Relaxed structures from a DFT study of the reaction N-SiCl3* + NH3 → N-SiCl2(NH2)* + HCl (co-reactant's ligand exchange; following N-H* + SiCl4 → N-SiCl3* + HCl; the grafted Si is bonded to one NH of the surface) on β-Si3N4(0001) with 6.0 NH2 and 6.0 NH per nm²

They can include metastable forms and reference structures, such as a clean host or a free molecule. Learned potentials proposed many of the starting structures, and made any amorphous part.

A slab (Cl3H47N70Si46), relaxed in r2SCAN+rVV10 with the first 60 atoms held:
166
Lattice="13.1581 0 0 -6.5791 11.3953 0 0 0 27.5" pbc="T T F"
H 10.907 0.976 6
H 6.859 1.361 6
H 1.971 1.461 6
H 4.328 4.775 6
H 0.28 5.159 6
H 8.55 5.26 6
H -2.251 8.573 6
H 6.859 8.958 6
H 1.971 9.058 6
H 4.546 1.866 6.36
H -0.657 2.727 6.36
H 9.268 3.005 6.359
H -2.033 5.664 6.36
H 5.922 6.525 6.36
H 2.69 6.803 6.359
H 4.546 9.463 6.36
H -0.657 10.323 6.36
H -3.89 10.602 6.359
N 8.772 0 7.197
Si 10.487 0.212 7.197
Si 7.731 1.378 7.197
Si 1.52 2.207 7.197
N -0.203 2.392 7.197
N 4.609 2.426 7.197
N 8.752 2.779 7.197
N 2.193 3.798 7.197
Si 3.908 4.011 7.197
Si 1.152 5.177 7.197
Si 8.099 6.006 7.197
N -1.97 6.225 7.197
N 6.376 6.19 7.197
N 2.173 6.577 7.197
N -4.386 7.597 7.197
Si -2.672 7.809 7.197
Si 7.731 8.975 7.197
Si 1.52 9.804 7.197
N -0.203 9.989 7.197
N 4.609 10.023 7.197
N -4.406 10.375 7.197
N 4.386 0 8.649
N 10.985 1.02 8.649
N 1.97 1.372 8.649
N 6.782 1.406 8.649
Si 5.059 1.591 8.649
Si -1.152 2.42 8.649
Si 9.251 3.586 8.649
N -2.193 3.798 8.649
N 4.406 4.818 8.649
N 0.203 5.205 8.649
N 8.549 5.171 8.649
Si -1.52 5.39 8.649
Si 5.427 6.218 8.649
Si 2.672 7.384 8.649
N 4.386 7.597 8.649
N -2.173 8.617 8.649
N 1.97 8.969 8.649
N 6.782 9.003 8.649
Si 5.059 9.188 8.649
Si -1.152 10.017 8.649
Si -3.908 11.183 8.649
Si 10.491 0.199 10.095
Si 7.737 1.382 10.096
Si 1.506 2.211 10.101
N -0.22 2.394 10.095
N 4.616 2.413 10.093
N 8.757 2.79 10.101
N 2.193 3.8 10.125
Si 3.913 3.999 10.103
Si 1.159 5.189 10.101
Si 8.086 6.01 10.101
N -1.965 6.213 10.095
N 6.36 6.19 10.096
N 2.18 6.593 10.095
N -4.387 7.6 10.126
Si -2.668 7.8 10.104
Si 7.737 8.988 10.103
Si 1.511 9.801 10.105
N -0.217 9.989 10.101
N 4.62 10.009 10.098
N -4.401 10.389 10.095
N 2.195 11.392 10.116
N 10.979 1.01 11.544
N 6.79 1.392 11.54
N 0.212 5.214 11.549
N 4.376 0.002 11.646
N 1.952 1.38 11.553
Si 5.073 1.587 11.553
Si -1.163 2.408 11.558
Si 9.238 3.607 11.557
N 4.409 4.799 11.556
N 8.544 5.189 11.557
Si -1.505 5.383 11.552
Si 5.415 6.2 11.558
Si 2.669 7.399 11.557
N -2.18 8.605 11.562
N 1.969 8.98 11.564
N 6.798 9.015 11.56
Si 5.079 9.182 11.56
Si -1.171 10.011 11.555
Si -3.919 11.204 11.554
N 10.959 3.797 11.66
N 4.389 7.595 11.658
N -0.156 2.411 12.937
N 4.575 2.46 12.933
N 8.689 2.747 12.935
N 6.426 6.208 12.938
N -2.011 6.256 12.933
N 2.172 6.516 12.939
N -0.158 10.008 12.931
N 4.579 10.062 12.943
N -4.419 10.331 12.939
Si 10.47 0.226 12.999
Si 7.705 1.355 13.012
Si 1.54 2.209 13.021
Si 3.9 4.027 13.031
Si 1.134 5.149 13.018
Si 8.118 6.018 13.018
Si -2.679 7.821 13.025
Si 7.718 8.964 13.031
Si 1.533 9.817 13.028
N 8.767 0.006 13.123
N 2.194 3.798 13.169
N -4.382 7.606 13.18
H 4.191 1.837 13.642
H -0.487 3.078 13.634
H -2.349 5.619 13.649
H 2.945 6.43 13.602
H 6.078 6.876 13.624
H 4.243 9.434 13.669
H -3.707 10.381 13.661
H 9.151 3.072 13.773
H -0.701 10.032 13.785
H 1.844 7.943 14.225
N 2.101 1.388 14.435
N 4.329 4.906 14.432
N 0.117 5.055 14.412
N 1.965 8.935 14.447
N 6.739 8.874 14.441
N 10.981 0.928 14.504
N 6.845 1.411 14.519
N 8.639 5.187 14.457
N -2.194 8.659 14.47
H 1.726 0.472 14.633
H 11.991 0.984 14.573
H 6.289 2.254 14.619
H 5.268 5.21 14.62
H -0.489 5.851 14.555
H 6.202 0.64 14.663
H 10.632 1.857 14.708
H 6.065 9.588 14.67
H 8.057 4.424 14.774
H -1.273 8.467 14.846
H 3.727 4.946 15.239
H 8.806 5.815 15.233
H -2.862 8.595 15.226
H 2.106 1.963 15.267
H 0.663 4.926 15.256
H 7.161 8.49 15.273
H 3.163 11.381 15.633
H 8.101 0.182 15.675
Si 2.137 9.118 16.135
N 2.297 11.056 16.106
Cl 2.043 6.936 16.524
Cl 4.072 9.17 17.014
H 2.354 11.362 17.074
Cl 0.385 9.424 17.294

A slab (Cl3H47N70Si46), relaxed in r2SCAN+rVV10 with the first 60 atoms held:
166
Lattice="13.1581 0 0 -6.5791 11.3953 0 0 0 27.5" pbc="T T F"
H 10.907 0.976 6
H 6.859 1.361 6
H 1.971 1.461 6
H 4.328 4.775 6
H 0.28 5.159 6
H 8.55 5.26 6
H -2.251 8.573 6
H 6.859 8.958 6
H 1.971 9.058 6
H 4.546 1.866 6.36
H -0.657 2.727 6.36
H 9.268 3.005 6.359
H -2.033 5.664 6.36
H 5.922 6.525 6.36
H 2.69 6.803 6.359
H 4.546 9.463 6.36
H -0.657 10.323 6.36
H -3.89 10.602 6.359
N 8.772 0 7.197
Si 10.487 0.212 7.197
Si 7.731 1.378 7.197
Si 1.52 2.207 7.197
N -0.203 2.392 7.197
N 4.609 2.426 7.197
N 8.752 2.779 7.197
N 2.193 3.798 7.197
Si 3.908 4.011 7.197
Si 1.152 5.177 7.197
Si 8.099 6.006 7.197
N -1.97 6.225 7.197
N 6.376 6.19 7.197
N 2.173 6.577 7.197
N -4.386 7.597 7.197
Si -2.672 7.809 7.197
Si 7.731 8.975 7.197
Si 1.52 9.804 7.197
N -0.203 9.989 7.197
N 4.609 10.023 7.197
N -4.406 10.375 7.197
N 4.386 0 8.649
N 10.985 1.02 8.649
N 1.97 1.372 8.649
N 6.782 1.406 8.649
Si 5.059 1.591 8.649
Si -1.152 2.42 8.649
Si 9.251 3.586 8.649
N -2.193 3.798 8.649
N 4.406 4.818 8.649
N 0.203 5.205 8.649
N 8.549 5.171 8.649
Si -1.52 5.39 8.649
Si 5.427 6.218 8.649
Si 2.672 7.384 8.649
N 4.386 7.597 8.649
N -2.173 8.617 8.649
N 1.97 8.969 8.649
N 6.782 9.003 8.649
Si 5.059 9.188 8.649
Si -1.152 10.017 8.649
Si -3.908 11.183 8.649
Si 10.493 0.201 10.104
Si 7.738 1.39 10.104
Si 1.505 2.207 10.103
N -0.22 2.391 10.096
N 4.619 2.414 10.095
N 8.761 2.79 10.094
N 2.192 3.798 10.131
Si 3.914 3.998 10.102
Si 1.158 5.187 10.1
Si 8.087 6.007 10.102
N -1.962 6.213 10.093
N 6.361 6.19 10.094
N 2.183 6.589 10.094
N -4.385 7.598 10.127
Si -2.665 7.799 10.103
Si 7.739 8.987 10.103
Si 1.504 9.803 10.102
N -0.219 9.989 10.095
N 4.615 10.009 10.098
N -4.4 10.391 10.095
N 2.192 11.392 10.137
Si 2.679 7.397 11.547
N 4.382 0.003 11.645
N 10.986 1.002 11.559
N 1.95 1.378 11.558
N 6.797 1.418 11.558
Si 5.077 1.587 11.556
Si -1.166 2.409 11.558
Si 9.244 3.603 11.556
N -2.194 3.8 11.647
N 4.409 4.803 11.555
N 0.215 5.227 11.555
N 8.531 5.175 11.553
Si -1.509 5.388 11.555
Si 5.424 6.203 11.557
N -2.166 8.602 11.555
N 1.944 8.965 11.562
N 6.797 9.016 11.558
Si 5.08 9.187 11.559
Si -1.169 10.01 11.553
Si -3.916 11.199 11.56
N 4.393 7.597 11.652
N -0.154 2.431 12.935
N 4.566 2.452 12.937
N 8.749 2.724 12.933
N 6.426 6.206 12.94
N -2.02 6.254 12.934
N 2.206 6.508 12.944
N -0.164 10.042 12.934
N 4.56 10.058 12.937
N -4.408 10.323 12.942
Si 10.476 0.238 13.031
Si 7.717 1.371 13.03
Si 1.538 2.208 13.023
Si 3.902 4.019 13.018
Si 1.143 5.152 13.014
Si 8.123 6.003 13.025
Si -2.681 7.831 13.023
Si 7.726 8.957 13.024
Si 1.523 9.825 13.008
N 2.196 3.799 13.181
N -4.385 7.595 13.168
N 2.19 11.394 13.211
H 3.019 6.35 13.549
H 4.162 1.819 13.627
H 9.489 2.706 13.633
H -0.504 3.089 13.629
H -2.451 5.619 13.606
H 6.086 6.879 13.626
H -3.656 10.275 13.629
H -0.507 10.72 13.615
H 4.261 9.427 13.673
H 1.895 7.841 14.058
N 10.919 1.155 14.423
N 6.717 1.309 14.428
N 2.099 1.384 14.43
N 4.328 4.941 14.415
N 0.133 5.131 14.419
N 8.693 5.188 14.427
N -2.251 8.728 14.431
N 1.956 8.834 14.374
N 6.729 8.878 14.433
H -0.512 5.91 14.47
H -1.277 8.969 14.547
H 1.8 0.431 14.576
H 11.902 1.348 14.551
H 6.062 2.058 14.592
H 8.361 4.263 14.647
H 5.302 5.152 14.573
H 6.118 9.655 14.636
H 8.873 5.752 15.247
H 10.498 0.824 15.279
H 7.158 0.993 15.279
H 2.056 1.923 15.284
H 3.857 4.68 15.27
H 0.661 5.054 15.278
H -2.618 8.311 15.28
H 7.219 8.579 15.266
Si 1.987 9.011 16.021
H -2.042 5.409 16.137
N -2.287 6.215 16.704
Cl 3.659 9.967 16.732
H -1.426 6.736 16.84
Cl 0.393 10.051 16.789
Cl 1.968 7.157 16.904
H -2.543 5.855 17.617

A slab (Cl3H47N70Si46), relaxed in r2SCAN+rVV10 with the first 60 atoms held:
166
Lattice="13.1581 0 0 -6.5791 11.3953 0 0 0 27.5" pbc="T T F"
H 10.907 0.976 6
H 6.859 1.361 6
H 1.971 1.461 6
H 4.328 4.775 6
H 0.28 5.159 6
H 8.55 5.26 6
H -2.251 8.573 6
H 6.859 8.958 6
H 1.971 9.058 6
H 4.546 1.866 6.36
H -0.657 2.727 6.36
H 9.268 3.005 6.359
H -2.033 5.664 6.36
H 5.922 6.525 6.36
H 2.69 6.803 6.359
H 4.546 9.463 6.36
H -0.657 10.323 6.36
H -3.89 10.602 6.359
N 8.772 0 7.197
Si 10.487 0.212 7.197
Si 7.731 1.378 7.197
Si 1.52 2.207 7.197
N -0.203 2.392 7.197
N 4.609 2.426 7.197
N 8.752 2.779 7.197
N 2.193 3.798 7.197
Si 3.908 4.011 7.197
Si 1.152 5.177 7.197
Si 8.099 6.006 7.197
N -1.97 6.225 7.197
N 6.376 6.19 7.197
N 2.173 6.577 7.197
N -4.386 7.597 7.197
Si -2.672 7.809 7.197
Si 7.731 8.975 7.197
Si 1.52 9.804 7.197
N -0.203 9.989 7.197
N 4.609 10.023 7.197
N -4.406 10.375 7.197
N 4.386 0 8.649
N 10.985 1.02 8.649
N 1.97 1.372 8.649
N 6.782 1.406 8.649
Si 5.059 1.591 8.649
Si -1.152 2.42 8.649
Si 9.251 3.586 8.649
N -2.193 3.798 8.649
N 4.406 4.818 8.649
N 0.203 5.205 8.649
N 8.549 5.171 8.649
Si -1.52 5.39 8.649
Si 5.427 6.218 8.649
Si 2.672 7.384 8.649
N 4.386 7.597 8.649
N -2.173 8.617 8.649
N 1.97 8.969 8.649
N 6.782 9.003 8.649
Si 5.059 9.188 8.649
Si -1.152 10.017 8.649
Si -3.908 11.183 8.649
N 8.772 -0.001 10.145
Si 10.495 0.201 10.106
Si 7.737 1.391 10.103
Si 1.505 2.209 10.102
N -0.22 2.392 10.094
N 4.615 2.412 10.089
N 8.762 2.791 10.095
N 2.193 3.8 10.129
Si 3.914 3.998 10.102
Si 1.159 5.19 10.103
Si 8.085 6.006 10.102
N -1.961 6.214 10.092
N 6.361 6.188 10.093
N 2.181 6.593 10.094
N -4.387 7.597 10.13
Si -2.666 7.798 10.103
Si 7.737 8.986 10.103
Si 1.505 9.801 10.109
N -0.218 9.991 10.095
N 4.614 10.008 10.097
N -4.403 10.39 10.093
Si 5.064 1.582 11.546
Si -1.176 10.01 11.547
N 4.374 0 11.633
N 10.998 0.999 11.566
N 1.94 1.377 11.558
N 6.791 1.429 11.561
Si -1.159 2.414 11.556
Si 9.257 3.608 11.551
N -2.186 3.804 11.638
N 4.421 4.787 11.556
N 0.22 5.23 11.558
N 8.533 5.174 11.555
Si -1.499 5.393 11.554
Si 5.42 6.196 11.557
Si 2.673 7.397 11.554
N 4.39 7.59 11.641
N -2.169 8.6 11.556
N 1.938 8.969 11.578
N 6.796 9.019 11.559
Si 5.078 9.175 11.554
Si -3.925 11.2 11.555
N -0.161 2.447 12.942
N 4.529 2.426 12.928
N 8.793 2.713 12.93
N 6.432 6.222 12.931
N -2.02 6.255 12.931
N 2.209 6.507 12.939
N 4.541 10.03 12.932
N -0.17 10.062 12.924
N -4.411 10.325 12.938
Si 10.488 0.218 13.027
Si 7.73 1.381 13.014
Si 1.533 2.215 13.023
Si 3.901 4.015 13.025
Si 1.146 5.162 13.025
Si 8.125 6.012 13.02
Si -2.678 7.829 13.026
Si 7.721 8.962 13.028
Si 1.512 9.815 13.037
N 8.773 0.003 13.214
N 2.195 3.801 13.176
N -4.383 7.603 13.184
H 4.052 1.799 13.58
H 9.542 2.677 13.619
H -0.473 3.161 13.604
H -2.42 5.623 13.624
H 2.996 6.398 13.583
H 6.082 6.887 13.62
H -3.663 10.302 13.63
H 4.231 9.397 13.663
H -0.577 10.638 13.654
H 1.874 7.89 14.157
H 5.92 2.048 14.272
N 10.969 1.084 14.446
N 2.098 1.383 14.425
N 6.726 1.446 14.438
H 11.925 1.422 14.404
N 4.371 4.886 14.413
N 0.138 5.102 14.421
N 8.689 5.178 14.421
N -2.223 8.719 14.434
N 1.898 8.877 14.442
N 6.724 8.885 14.431
H -0.524 5.861 14.519
H 1.769 0.443 14.587
H 8.376 4.229 14.561
H 5.324 5.163 14.576
H -1.235 8.819 14.627
H 6.077 9.633 14.632
H 7.233 1.843 15.223
H 3.808 4.874 15.247
H 10.853 0.557 15.306
H 2.083 1.933 15.273
H 0.668 5.01 15.279
H 8.661 5.708 15.28
H -2.707 8.435 15.275
H 7.175 8.564 15.275
H 2.188 11.394 15.358
H 0.659 11.123 15.814
Si 2.065 9.01 16.128
N 1.628 10.928 16.077
Cl 2.578 6.919 16.465
Cl 3.935 9.661 16.919
H 1.803 11.35 16.983
Cl 0.405 8.863 17.435

A slab (Cl3H47N70Si46), relaxed in r2SCAN+rVV10 with the first 60 atoms held:
166
Lattice="13.1581 0 0 -6.5791 11.3953 0 0 0 27.5" pbc="T T F"
H 10.907 0.976 6
H 6.859 1.361 6
H 1.971 1.461 6
H 4.328 4.775 6
H 0.28 5.159 6
H 8.55 5.26 6
H -2.251 8.573 6
H 6.859 8.958 6
H 1.971 9.058 6
H 4.546 1.866 6.36
H -0.657 2.727 6.36
H 9.268 3.005 6.359
H -2.033 5.664 6.36
H 5.922 6.525 6.36
H 2.69 6.803 6.359
H 4.546 9.463 6.36
H -0.657 10.323 6.36
H -3.89 10.602 6.359
N 8.772 0 7.197
Si 10.487 0.212 7.197
Si 7.731 1.378 7.197
Si 1.52 2.207 7.197
N -0.203 2.392 7.197
N 4.609 2.426 7.197
N 8.752 2.779 7.197
N 2.193 3.798 7.197
Si 3.908 4.011 7.197
Si 1.152 5.177 7.197
Si 8.099 6.006 7.197
N -1.97 6.225 7.197
N 6.376 6.19 7.197
N 2.173 6.577 7.197
N -4.386 7.597 7.197
Si -2.672 7.809 7.197
Si 7.731 8.975 7.197
Si 1.52 9.804 7.197
N -0.203 9.989 7.197
N 4.609 10.023 7.197
N -4.406 10.375 7.197
N 4.386 0 8.649
N 10.985 1.02 8.649
N 1.97 1.372 8.649
N 6.782 1.406 8.649
Si 5.059 1.591 8.649
Si -1.152 2.42 8.649
Si 9.251 3.586 8.649
N -2.193 3.798 8.649
N 4.406 4.818 8.649
N 0.203 5.205 8.649
N 8.549 5.171 8.649
Si -1.52 5.39 8.649
Si 5.427 6.218 8.649
Si 2.672 7.384 8.649
N 4.386 7.597 8.649
N -2.173 8.617 8.649
N 1.97 8.969 8.649
N 6.782 9.003 8.649
Si 5.059 9.188 8.649
Si -1.152 10.017 8.649
Si -3.908 11.183 8.649
Si 10.492 0.201 10.104
Si 7.738 1.39 10.104
Si 1.505 2.207 10.103
N -0.22 2.391 10.096
N 4.619 2.414 10.095
N 8.761 2.79 10.094
N 2.192 3.798 10.132
Si 3.914 3.998 10.101
Si 1.158 5.187 10.101
Si 8.087 6.007 10.102
N -1.962 6.213 10.093
N 6.361 6.19 10.094
N 2.183 6.589 10.094
N -4.385 7.598 10.128
Si -2.665 7.799 10.103
Si 7.739 8.987 10.103
Si 1.504 9.803 10.102
N -0.219 9.989 10.094
N 4.615 10.009 10.097
N -4.4 10.391 10.095
N 2.192 11.392 10.138
Si 2.678 7.397 11.547
N 4.382 0.004 11.644
N 10.986 1.002 11.559
N 1.95 1.378 11.558
N 6.797 1.419 11.558
Si 5.078 1.587 11.556
Si -1.166 2.409 11.558
Si 9.245 3.602 11.556
N -2.194 3.799 11.647
N 4.409 4.803 11.555
N 0.215 5.227 11.555
N 8.532 5.175 11.553
Si -1.509 5.388 11.555
Si 5.423 6.203 11.557
N -2.166 8.602 11.555
N 1.944 8.965 11.563
N 6.796 9.016 11.558
Si 5.08 9.187 11.558
Si -1.169 10.011 11.553
Si -3.916 11.199 11.559
N 4.392 7.597 11.652
N -0.155 2.43 12.935
N 4.565 2.452 12.937
N 8.751 2.726 12.934
N 6.426 6.208 12.94
N -2.022 6.253 12.934
N 2.205 6.509 12.944
N -0.164 10.044 12.934
N 4.559 10.057 12.937
N -4.407 10.324 12.941
Si 10.476 0.237 13.031
Si 7.718 1.372 13.031
Si 1.538 2.208 13.023
Si 3.902 4.019 13.018
Si 1.142 5.152 13.014
Si 8.123 6.005 13.021
Si -2.681 7.832 13.024
Si 7.726 8.958 13.023
Si 1.522 9.825 13.008
N 8.769 -0.001 13.21
N 2.195 3.799 13.181
N -4.386 7.595 13.167
H 4.16 1.82 13.626
H 9.492 2.705 13.633
H -0.503 3.091 13.628
H -2.453 5.619 13.606
H 3.017 6.351 13.55
H 6.088 6.885 13.624
H -3.654 10.273 13.629
H -0.506 10.723 13.614
H 4.258 9.426 13.672
H 1.893 7.842 14.059
N 10.92 1.152 14.423
N 6.717 1.311 14.427
N 2.1 1.384 14.43
N 4.327 4.942 14.415
N 0.132 5.126 14.418
N 8.695 5.188 14.428
N -2.25 8.727 14.431
N 1.955 8.835 14.374
N 6.729 8.879 14.434
H -0.517 5.901 14.476
H -1.277 8.976 14.536
H 1.803 0.43 14.573
H 11.902 1.348 14.551
H 6.059 2.057 14.588
H 8.35 4.263 14.635
H 5.301 5.156 14.57
H 6.115 9.656 14.631
H 10.499 0.821 15.28
H 7.156 0.995 15.28
H 2.056 1.92 15.284
H 3.858 4.681 15.27
H 0.656 5.038 15.28
H 8.789 5.763 15.255
H -2.6 8.3 15.283
H 7.225 8.594 15.267
Si 1.986 9.014 16.021
H -2.132 5.537 16.157
N -2.292 6.354 16.74
Cl 3.668 9.954 16.731
Cl 0.403 10.071 16.787
H -1.388 6.802 16.854
Cl 1.946 7.162 16.907
H -2.551 6.006 17.656

A slab (Cl2H46N70Si46), relaxed in r2SCAN+rVV10 with the first 60 atoms held:
164
Lattice="13.1581 0 0 -6.5791 11.3953 0 0 0 27.5" pbc="T T F"
H 10.907 0.976 6
H 6.859 1.361 6
H 1.971 1.461 6
H 4.328 4.775 6
H 0.28 5.159 6
H 8.55 5.26 6
H -2.251 8.573 6
H 6.859 8.958 6
H 1.971 9.058 6
H 4.546 1.866 6.36
H -0.657 2.727 6.36
H 9.268 3.005 6.359
H -2.033 5.664 6.36
H 5.922 6.525 6.36
H 2.69 6.803 6.359
H 4.546 9.463 6.36
H -0.657 10.323 6.36
H -3.89 10.602 6.359
N 8.772 0 7.197
Si 10.487 0.212 7.197
Si 7.731 1.378 7.197
Si 1.52 2.207 7.197
N -0.203 2.392 7.197
N 4.609 2.426 7.197
N 8.752 2.779 7.197
N 2.193 3.798 7.197
Si 3.908 4.011 7.197
Si 1.152 5.177 7.197
Si 8.099 6.006 7.197
N -1.97 6.225 7.197
N 6.376 6.19 7.197
N 2.173 6.577 7.197
N -4.386 7.597 7.197
Si -2.672 7.809 7.197
Si 7.731 8.975 7.197
Si 1.52 9.804 7.197
N -0.203 9.989 7.197
N 4.609 10.023 7.197
N -4.406 10.375 7.197
N 4.386 0 8.649
N 10.985 1.02 8.649
N 1.97 1.372 8.649
N 6.782 1.406 8.649
Si 5.059 1.591 8.649
Si -1.152 2.42 8.649
Si 9.251 3.586 8.649
N -2.193 3.798 8.649
N 4.406 4.818 8.649
N 0.203 5.205 8.649
N 8.549 5.171 8.649
Si -1.52 5.39 8.649
Si 5.427 6.218 8.649
Si 2.672 7.384 8.649
N 4.386 7.597 8.649
N -2.173 8.617 8.649
N 1.97 8.969 8.649
N 6.782 9.003 8.649
Si 5.059 9.188 8.649
Si -1.152 10.017 8.649
Si -3.908 11.183 8.649
Si 10.492 0.202 10.103
Si 7.738 1.391 10.104
Si 1.505 2.207 10.103
N -0.22 2.392 10.096
N 4.618 2.413 10.095
N 8.761 2.792 10.094
N 2.192 3.798 10.131
Si 3.914 3.998 10.102
Si 1.158 5.187 10.102
Si 8.086 6.007 10.103
N -1.963 6.212 10.094
N 6.361 6.191 10.094
N 2.182 6.589 10.093
N -4.386 7.598 10.132
Si -2.665 7.798 10.103
Si 7.739 8.988 10.101
Si 1.504 9.803 10.102
N -0.22 9.988 10.096
N 4.616 10.01 10.095
N -4.399 10.39 10.095
N 2.192 11.393 10.135
Si 2.672 7.396 11.549
N 4.385 0.003 11.646
N 10.99 1.001 11.558
N 1.95 1.377 11.557
N 6.797 1.421 11.557
Si 5.078 1.588 11.557
Si -1.164 2.409 11.559
Si 9.246 3.601 11.557
N -2.193 3.799 11.648
N 4.41 4.802 11.555
N 0.215 5.224 11.556
N 8.53 5.175 11.557
Si -1.507 5.386 11.556
Si 5.419 6.205 11.555
N 4.388 7.597 11.649
N -2.168 8.6 11.558
N 1.945 8.967 11.561
N 6.795 9.018 11.556
Si 5.076 9.185 11.554
Si -1.167 10.008 11.556
Si -3.912 11.201 11.556
N -0.156 2.425 12.938
N 4.567 2.454 12.937
N 8.755 2.725 12.937
N 6.424 6.221 12.936
N -2.022 6.251 12.936
N 2.198 6.508 12.94
N -0.163 10.029 12.938
N 4.554 10.051 12.934
N -4.402 10.322 12.937
Si 10.474 0.236 13.027
Si 7.718 1.37 13.029
Si 1.538 2.209 13.022
Si 3.9 4.021 13.019
Si 1.141 5.154 13.02
Si 8.118 6.006 13.023
Si -2.681 7.826 13.025
Si 7.727 8.96 13.016
Si 1.527 9.824 13.01
N 8.768 0 13.19
N 2.195 3.799 13.179
N -4.388 7.598 13.186
H 4.164 1.821 13.628
H 9.503 2.685 13.629
H -0.496 3.097 13.626
H -2.432 5.619 13.622
H 2.997 6.38 13.567
H 6.074 6.883 13.627
H 4.186 9.409 13.629
H -3.643 10.273 13.617
H -0.506 10.705 13.621
H 1.852 7.877 14.134
N 10.908 1.129 14.433
N 6.721 1.301 14.427
N 2.103 1.38 14.427
N 4.33 4.94 14.415
N 0.141 5.104 14.424
N 8.677 5.176 14.428
N -2.246 8.729 14.429
N 1.988 8.868 14.389
N 6.718 8.923 14.43
H -0.526 5.857 14.529
H 6.119 9.731 14.536
H 1.803 0.425 14.562
H 11.883 1.357 14.564
H 6.061 2.043 14.598
H 8.368 4.225 14.572
H 5.306 5.139 14.578
H -1.273 8.952 14.579
H 10.488 0.755 15.276
H 7.157 0.968 15.275
H 2.047 1.913 15.284
H 3.848 4.696 15.268
H 0.658 4.973 15.284
H 8.641 5.713 15.283
H -2.68 8.418 15.287
H 7.239 8.747 15.279
Si 2.039 9.133 16.038
H 4.257 9.84 16.257
N 3.327 10.135 16.522
Cl 0.368 10.05 16.839
Cl 2.106 7.257 16.923
H 3.327 10.477 17.472

A slab (Cl2H46N70Si46), relaxed in r2SCAN+rVV10 with the first 60 atoms held:
164
Lattice="13.1581 0 0 -6.5791 11.3953 0 0 0 27.5" pbc="T T F"
H 10.907 0.976 6
H 6.859 1.361 6
H 1.971 1.461 6
H 4.328 4.775 6
H 0.28 5.159 6
H 8.55 5.26 6
H -2.251 8.573 6
H 6.859 8.958 6
H 1.971 9.058 6
H 4.546 1.866 6.36
H -0.657 2.727 6.36
H 9.268 3.005 6.359
H -2.033 5.664 6.36
H 5.922 6.525 6.36
H 2.69 6.803 6.359
H 4.546 9.463 6.36
H -0.657 10.323 6.36
H -3.89 10.602 6.359
N 8.772 0 7.197
Si 10.487 0.212 7.197
Si 7.731 1.378 7.197
Si 1.52 2.207 7.197
N -0.203 2.392 7.197
N 4.609 2.426 7.197
N 8.752 2.779 7.197
N 2.193 3.798 7.197
Si 3.908 4.011 7.197
Si 1.152 5.177 7.197
Si 8.099 6.006 7.197
N -1.97 6.225 7.197
N 6.376 6.19 7.197
N 2.173 6.577 7.197
N -4.386 7.597 7.197
Si -2.672 7.809 7.197
Si 7.731 8.975 7.197
Si 1.52 9.804 7.197
N -0.203 9.989 7.197
N 4.609 10.023 7.197
N -4.406 10.375 7.197
N 4.386 0 8.649
N 10.985 1.02 8.649
N 1.97 1.372 8.649
N 6.782 1.406 8.649
Si 5.059 1.591 8.649
Si -1.152 2.42 8.649
Si 9.251 3.586 8.649
N -2.193 3.798 8.649
N 4.406 4.818 8.649
N 0.203 5.205 8.649
N 8.549 5.171 8.649
Si -1.52 5.39 8.649
Si 5.427 6.218 8.649
Si 2.672 7.384 8.649
N 4.386 7.597 8.649
N -2.173 8.617 8.649
N 1.97 8.969 8.649
N 6.782 9.003 8.649
Si 5.059 9.188 8.649
Si -1.152 10.017 8.649
Si -3.908 11.183 8.649
Si 10.492 0.202 10.104
Si 7.738 1.391 10.104
Si 1.505 2.207 10.103
N -0.22 2.392 10.095
N 4.619 2.413 10.095
N 8.76 2.792 10.095
N 2.193 3.798 10.131
Si 3.914 3.998 10.102
Si 1.158 5.187 10.101
Si 8.086 6.006 10.104
N -1.963 6.212 10.094
N 6.361 6.191 10.095
N 2.181 6.589 10.093
N -4.386 7.597 10.133
Si -2.665 7.798 10.104
Si 7.739 8.987 10.101
Si 1.504 9.803 10.103
N -0.22 9.987 10.095
N 4.616 10.01 10.094
N -4.399 10.389 10.094
N 2.192 11.393 10.135
N 4.386 0.003 11.646
N 10.988 1.004 11.558
N 1.95 1.376 11.556
N 6.799 1.419 11.559
Si 5.08 1.588 11.558
Si -1.164 2.41 11.557
Si 9.245 3.6 11.559
N -2.194 3.799 11.647
N 4.41 4.802 11.555
N 0.213 5.221 11.554
N 8.529 5.174 11.559
Si -1.508 5.386 11.555
Si 5.417 6.205 11.555
Si 2.67 7.397 11.55
N -2.169 8.601 11.559
N 1.945 8.968 11.561
N 6.794 9.015 11.556
Si 5.075 9.184 11.551
Si -1.166 10.008 11.556
Si -3.91 11.201 11.555
N 4.387 7.597 11.65
N -0.155 2.428 12.936
N 4.567 2.455 12.937
N 8.757 2.72 12.939
N 6.423 6.224 12.937
N -2.024 6.251 12.935
N 2.191 6.505 12.935
N -0.16 10.03 12.937
N 4.56 10.055 12.927
N -4.4 10.321 12.936
Si 10.478 0.236 13.029
Si 7.72 1.365 13.032
Si 1.538 2.207 13.021
Si 3.899 4.022 13.019
Si 1.138 5.15 13.017
Si 8.118 6.006 13.025
Si -2.681 7.826 13.025
Si 7.727 8.961 13.014
Si 1.529 9.82 13.015
N 2.195 3.797 13.179
N 8.769 7.599 13.191
N 2.194 11.392 13.199
H 4.165 1.823 13.628
H 9.505 2.681 13.631
H -0.494 3.102 13.622
H -2.43 5.618 13.623
H 2.981 6.392 13.574
H 6.066 6.874 13.634
H 4.221 9.42 13.641
H -3.641 10.272 13.616
H -0.502 10.706 13.62
H 1.772 7.872 14.148
N 10.923 1.131 14.433
N 6.718 1.296 14.425
N 2.101 1.378 14.426
N 4.33 4.941 14.418
N 0.138 5.097 14.421
N 8.674 5.175 14.43
N -2.239 8.727 14.43
N 1.964 8.854 14.391
N 6.721 8.954 14.44
H 11.903 1.36 14.526
H -0.523 5.853 14.535
H 6.17 9.8 14.536
H 1.803 0.423 14.56
H 6.061 2.042 14.591
H 8.373 4.222 14.572
H 5.31 5.121 14.582
H -1.261 8.94 14.567
H 10.571 0.703 15.281
H 7.163 0.976 15.274
H 2.041 1.909 15.284
H 3.851 4.683 15.269
H 0.655 4.953 15.279
H 8.642 5.708 15.286
H -2.663 8.405 15.289
H 7.276 8.807 15.275
H 4.642 9.094 15.903
Si 2.303 9.077 16.012
N 3.883 9.636 16.302
Cl 1.931 7.255 16.935
Cl 1.095 10.437 16.988
H 4.12 9.938 17.236
